Relaxed structures from a DFT study of a free-standing 1.11 nm thick (0001) film of MoP (P-6m2); 7 atomic layers, both faces P-terminated

They can include metastable forms, forms that only their symmetry keeps from distorting, and reference structures, such as a clean host or a free molecule. Many lattices were held, and may come from another functional.

A film (3 Mo and 4 P atoms), relaxed in PBEsol:
7
Lattice="3.2359 0 0 1.618 2.8024 0 0 0 24.5" pbc="T T F"
P 1.618 0.934 7.545
Mo 0 0 9.078
P 1.618 0.934 10.691
Mo 0 0 12.25
P 1.618 0.934 13.809
Mo 0 0 15.422
P 1.618 0.934 16.955

A film (3 Mo and 4 P atoms), relaxed in r2SCAN:
7
Lattice="3.2359 0 0 1.618 2.8024 0 0 0 24.5" pbc="T T F"
P 1.618 0.934 7.509
Mo 0 0 9.048
P 1.618 0.934 10.682
Mo 0 0 12.25
P 1.618 0.934 13.818
Mo 0 0 15.452
P 1.618 0.934 16.991
